Relaxed structures from a DFT study of the aqueous equilibrium [Al(C2H7O7P2)(H2O)4]²⁺ + H2O ⇌ [Al(C2H6O7P2)(H2O)5]⁺ + H⁺; ligand, in any protonation state: 1-hydroxyethane-1,1-diphosphonate

They can include metastable forms and fragments. Learned potentials proposed many of the starting structures.

A dissolved species (1 Al, 2 C, 17 H, 12 O and 2 P atoms, charge +2, singlet), relaxed in B3LYP-D4 in a continuum of water:
34
pbc="F F F"
Al -1.157 -0.997 -1.235
O -0.047 0.417 -0.894
P 1.397 0.653 -0.474
O 2.068 1.701 -1.458
O 2.251 -0.585 -0.437
C 1.408 1.459 1.196
C 0.282 2.483 1.351
O 2.698 2.026 1.403
P 1.264 0.131 2.467
O 1.671 0.74 3.865
O -0.084 -0.494 2.453
O 2.481 -0.835 2.223
H 0.393 3.269 0.587
H -0.702 2.012 1.229
H 0.338 2.951 2.345
O -1.713 -1.173 0.571
O -2.55 0.26 -1.657
O 0.252 -2.271 -0.972
O -2.415 -2.412 -1.611
O -0.694 -1 -3.115
H 1.53 2.481 -1.684
H 2.788 2.824 0.856
H 0.958 1.19 4.352
H 2.614 -0.986 1.246
H -2.593 -0.847 0.819
H -1.07 -0.895 1.299
H -3.484 -0.01 -1.655
H -2.501 1.16 -1.292
H 0.103 -3.035 -0.391
H 1.132 -1.865 -0.737
H -2.673 -3.038 -0.913
H -2.386 -2.902 -2.45
H -1.313 -0.648 -3.777
H -0.245 -1.766 -3.51

A dissolved species (1 Al, 2 C, 15 H, 11 O and 2 P atoms, charge +2, singlet), relaxed in B3LYP-D4 in a continuum of water:
31
pbc="F F F"
Al -1.003 -0.651 1.16
O -1.216 0.889 0.175
P -0.654 1.402 -1.152
O -1.232 0.84 -2.403
O -0.752 2.981 -1.161
C 1.146 0.947 -1.127
C 1.921 1.553 -2.294
O 1.675 1.352 0.137
P 1.097 -0.894 -1.185
O 0.299 -1.375 -0.001
O 2.525 -1.526 -1.243
O 0.509 -1.312 -2.573
H 1.881 2.649 -2.225
H 2.972 1.23 -2.248
H 1.498 1.241 -3.257
O -2.294 -0.054 2.463
O -2.428 -1.489 0.18
O -0.811 -2.28 2.162
O 0.342 0.241 2.215
H -0.56 3.425 -0.314
H 2.647 1.333 0.112
H 3.014 -1.582 -0.401
H -0.259 -0.731 -2.82
H -2.002 0.322 3.311
H -3.109 -0.557 2.632
H -3.094 -0.939 -0.265
H -2.872 -2.287 0.512
H -0.029 -2.841 2.025
H -1.056 -2.332 3.102
H 0.862 -0.285 2.846
H 0.983 0.73 1.638

A dissolved species (1 Al, 2 C, 17 H, 12 O and 2 P atoms, charge +2, singlet), relaxed in B3LYP-D4 in a continuum of water:
34
pbc="F F F"
Al -1.24 -0.997 -1.197
O -0.139 0.438 -0.925
P 1.299 0.71 -0.497
O 1.879 1.904 -1.362
O 2.163 -0.527 -0.513
C 1.318 1.467 1.193
C 0.138 2.416 1.413
O 2.58 2.098 1.4
P 1.293 0.097 2.429
O 1.569 0.717 3.85
O -0.003 -0.624 2.45
O 2.566 -0.781 2.12
H 0.184 3.233 0.678
H -0.818 1.891 1.295
H 0.191 2.847 2.423
O -1.741 -1.163 0.624
O -2.67 0.23 -1.584
O 0.191 -2.248 -0.963
O -2.481 -2.434 -1.536
O -0.885 -1.047 -3.104
H 1.898 1.767 -2.327
H 2.594 2.95 0.933
H 2.439 1.136 3.983
H 2.661 -0.918 1.136
H -2.592 -0.792 0.909
H -1.057 -0.939 1.333
H -2.636 1.129 -1.214
H -3.597 -0.063 -1.561
H 0.073 -3.011 -0.374
H 1.068 -1.819 -0.752
H -2.697 -3.073 -0.836
H -2.467 -2.912 -2.382
H -0.054 -1.446 -3.414
H -1.026 -0.239 -3.627

A dissolved species (1 Al, 2 C, 17 H, 12 O and 2 P atoms, charge +2, singlet), relaxed in B3LYP-D4 in a continuum of water:
34
pbc="F F F"
Al -1.2 -0.963 -1.228
O -0.098 0.459 -0.9
P 1.337 0.714 -0.453
O 1.941 1.903 -1.307
O 2.189 -0.531 -0.457
C 1.341 1.467 1.239
C 0.18 2.443 1.437
O 2.614 2.068 1.468
P 1.26 0.096 2.47
O 1.522 0.707 3.898
O -0.053 -0.594 2.464
O 2.517 -0.811 2.183
H -0.786 1.94 1.302
H 0.225 2.872 2.449
H 0.258 3.259 0.703
O -1.727 -1.167 0.584
O -2.612 0.288 -1.605
O 0.221 -2.227 -1.004
O -2.456 -2.381 -1.603
O -0.77 -0.939 -3.116
H 1.905 1.799 -2.276
H 2.653 2.924 1.009
H 2.396 1.113 4.046
H 2.63 -0.946 1.201
H -2.595 -0.829 0.856
H -1.066 -0.93 1.311
H -3.544 0.011 -1.588
H -2.562 1.185 -1.234
H 0.089 -2.998 -0.428
H 1.096 -1.805 -0.767
H -2.702 -3.015 -0.908
H -2.442 -2.861 -2.449
H -1.383 -0.531 -3.751
H -0.379 -1.719 -3.546

A dissolved species with 12 outer waters (1 Al, 2 C, 41 H, 24 O and 2 P atoms, charge +2, singlet), relaxed in B3LYP-D4 in a continuum of water:
70
pbc="F F F"
Al -0.322 -0.992 -0.839
O 0.284 0.728 -0.457
P 1.572 1.413 -0.022
O 1.627 2.862 -0.58
O 2.814 0.606 -0.37
C 1.557 1.704 1.817
C 0.148 2.036 2.318
O 2.478 2.766 2.091
P 2.243 0.253 2.718
O 2.698 0.704 4.132
O 1.245 -0.869 2.724
O 3.605 -0.103 2.015
H -0.229 2.924 1.788
H -0.545 1.204 2.141
H 0.176 2.256 3.395
O -0.744 -1.312 1.003
O -2.032 -0.279 -1.238
O 1.431 -1.748 -0.61
O -0.97 -2.789 -1.154
O 0.096 -0.879 -2.684
H 0.923 3.167 -1.345
H 2.263 3.513 1.508
H 1.982 0.787 4.888
H 3.534 0.057 1.024
H -1.57 -0.946 1.409
H -0.009 -1.12 1.644
H -2.881 -0.637 -0.856
H -2.138 0.702 -1.355
H 1.603 -2.385 0.147
H 2.136 -1.058 -0.567
H -1.766 -3.157 -0.652
H -1.084 -3.029 -2.087
H -0.417 -0.355 -3.353
H 0.901 -1.272 -3.107
O -1.169 0.597 -4.506
H -1.517 0.138 -5.287
H -1.912 1.116 -4.159
O -0.611 -0.957 4.786
H -1.424 -0.563 4.434
H 0.002 -0.99 4.017
O 1.951 -3.242 1.495
H 1.298 -3.936 1.674
H 1.733 -2.512 2.117
O -2.325 2.364 -1.624
H -3.068 2.553 -2.22
H -2.559 2.804 -0.79
O 2.299 -1.884 -3.833
H 2.236 -2.141 -4.767
H 2.696 -2.647 -3.382
O -4.213 -1.202 -0.042
H -5.104 -0.896 -0.271
H -3.994 -0.822 0.842
O 1.187 2.168 -4.359
H 0.448 1.55 -4.532
H 1.891 1.629 -3.921
O 0.086 3.56 -2.36
H 0.463 3.077 -3.152
H -0.79 3.146 -2.177
O 0.993 0.845 5.986
H 0.287 0.229 5.649
H 0.58 1.722 6.027
O -3.056 -3.669 0.146
H -3.652 -2.887 0.068
H -3.513 -4.394 -0.306
O 3.215 0.704 -3.163
H 3.001 -0.214 -3.431
H 3.134 0.693 -2.185
O -2.989 -0.38 2.225
H -2.952 0.553 2.491
H -3.257 -0.866 3.022

A dissolved species with 12 outer waters (1 Al, 2 C, 39 H, 23 O and 2 P atoms, charge +2, singlet), relaxed in B3LYP-D4 in a continuum of water:
67
pbc="F F F"
Al -0.4 -0.67 0.428
O -0.856 1.122 0.098
P -0.49 2.123 -1.008
O -1.23 1.936 -2.3
O -0.731 3.584 -0.501
C 1.341 1.961 -1.225
C 1.896 2.996 -2.203
O 1.851 2.133 0.101
P 1.745 0.236 -1.749
O 0.775 -0.71 -1.06
O 3.218 -0.054 -1.34
O 1.732 0.102 -3.285
H 1.718 4.005 -1.804
H 2.979 2.857 -2.339
H 1.408 2.909 -3.183
O -1.626 -0.719 1.889
O -1.782 -1.366 -0.707
O 0.117 -2.408 0.94
O 1.057 -0.002 1.586
H -0.362 3.872 0.414
H 2.842 2.244 0.091
H 3.339 -0.522 -0.435
H 0.81 0.252 -3.799
H -1.316 -0.395 2.772
H -2.54 -0.372 1.707
H -2.375 -0.691 -1.142
H -2.417 -2.01 -0.299
H 0.909 -2.897 0.595
H -0.552 -3.067 1.296
H 1.879 -0.553 1.516
H 1.352 0.894 1.28
O -0.378 0.315 4.026
H -0.228 -0.117 4.881
H 0.444 0.207 3.509
O -1.656 2.404 2.612
H -1.285 1.802 3.286
H -1.513 1.925 1.771
O -3.745 -2.751 0.552
H -4.439 -3.193 0.039
H -4.116 -1.886 0.834
O -1.698 -4.104 1.791
H -1.786 -4.116 2.756
H -2.521 -3.677 1.458
O 2.286 -3.634 -0.052
H 2.47 -4.551 0.201
H 1.94 -3.652 -0.981
O -3.45 0.494 -1.642
H -4.034 0.271 -2.383
H -2.769 1.117 -1.995
O 3.33 -1.327 0.887
H 3.098 -2.248 0.608
H 4.165 -1.375 1.379
O -0.435 0.543 -4.415
H -0.965 -0.265 -4.505
H -0.851 1.063 -3.675
O -4.074 -0.034 1.052
H -3.966 0.318 0.14
H -4.697 0.555 1.503
O 0.989 -3.237 -2.402
H 0.183 -3.774 -2.442
H 0.704 -2.38 -2.026
O 0.025 4.334 1.825
H 0.943 4.075 2
H -0.537 3.661 2.297
O 4.514 2.424 0.115
H 4.908 2.389 1.001
H 4.852 1.634 -0.338
